Relaxed surfaces of MoB2O6 (P1)

Miller indices refer to the conventional cell with roughly a = 3.8 Å, b = 4.3 Å, c = 7.6 Å, alpha = 106.4°, beta = 80.2°, gamma = 90.0°. A slab's termination, or an adsorbate's site, needn't be the most stable one. Unless it was free, the lattice is the bulk crystal's, which may come from another functional.

A (100) slab (8 B, 4 Mo and 24 O atoms), relaxed in r2SCAN with the first 13 atoms held:
36
Lattice="4.3178 0 0 -2.1237 7.1798 0 0 0 28.1632" pbc="T T F"
O 2.367 0.222 11
O 2.38 5.703 11.716
Mo 0.695 5.732 11.8
O 0.232 3.899 11.972
O 0.391 6.196 13.454
O 2.338 1.26 14.709
B 2.828 2.519 14.914
O -0.133 2.669 14.977
O 2.025 3.614 15.049
B 0.673 3.739 15.221
O -1.967 6.741 15.425
Mo 0.667 6.77 15.509
O 0.203 4.937 15.682
O -0.044 1.013 7.02
O 2.116 1.929 7.043
B 2.922 0.831 7.079
B 0.764 2.109 7.101
O 0.318 6.727 7.143
O 0.288 3.39 7.21
O 2.467 5.063 7.809
Mo 0.771 5.071 7.927
O 0.442 5.118 9.606
B 2.85 1.485 11.194
O -0.11 1.654 11.189
O 2.047 2.582 11.304
B 0.697 2.707 11.507
O 2.489 0.038 17.126
O -0.505 3.246 18.45
O 1.654 4.182 18.455
B 2.465 3.102 18.652
B 0.306 4.325 18.668
O 1.981 1.891 19.029
O -0.165 5.516 19.113
O 4.164 0.118 19.439
Mo 2.455 0.123 19.561
O 2.184 0.161 21.216
